Relaxed structures from a DFT study of the gas-phase reaction HN(CH3)2 + SiF(OSiH3)3 → HF + Si(OSiH3)3(N(CH3)2); second reactant: a molecular model of a fluoride, surface modeled: silica

They can include metastable forms and fragments. Learned potentials proposed many of the starting structures.

The reactants' complex (2 C, 1 F, 16 H, 1 N, 3 O and 4 Si atoms, singlet), relaxed in ωB97X-D3(BJ):
27
pbc="F F F"
C -1.214 -2.621 0.634
H -2.099 -2.016 0.868
H -1.241 -2.899 -0.426
H -1.218 -3.529 1.257
N -0.012 -1.805 0.9
H 0.807 -2.34 0.622
C 0.109 -1.502 2.339
H 0.108 -2.429 2.936
H -0.745 -0.879 2.634
H 1.037 -0.947 2.515
F 0.029 -1.217 -1.506
Si 0.129 -0.129 -0.299
O -1.243 0.361 0.473
Si -2.029 1.796 0.247
H -2.546 1.936 -1.137
H -3.187 1.769 1.18
H -1.168 2.953 0.592
O 1.615 0.051 0.395
Si 2.67 1.294 0.131
H 2.084 2.599 0.524
H 3.129 1.343 -1.278
H 3.844 1.017 1.001
O 0.238 1.223 -1.32
Si 0.227 1.43 -2.941
H -1.042 0.935 -3.539
H 1.364 0.721 -3.586
H 0.351 2.885 -3.215
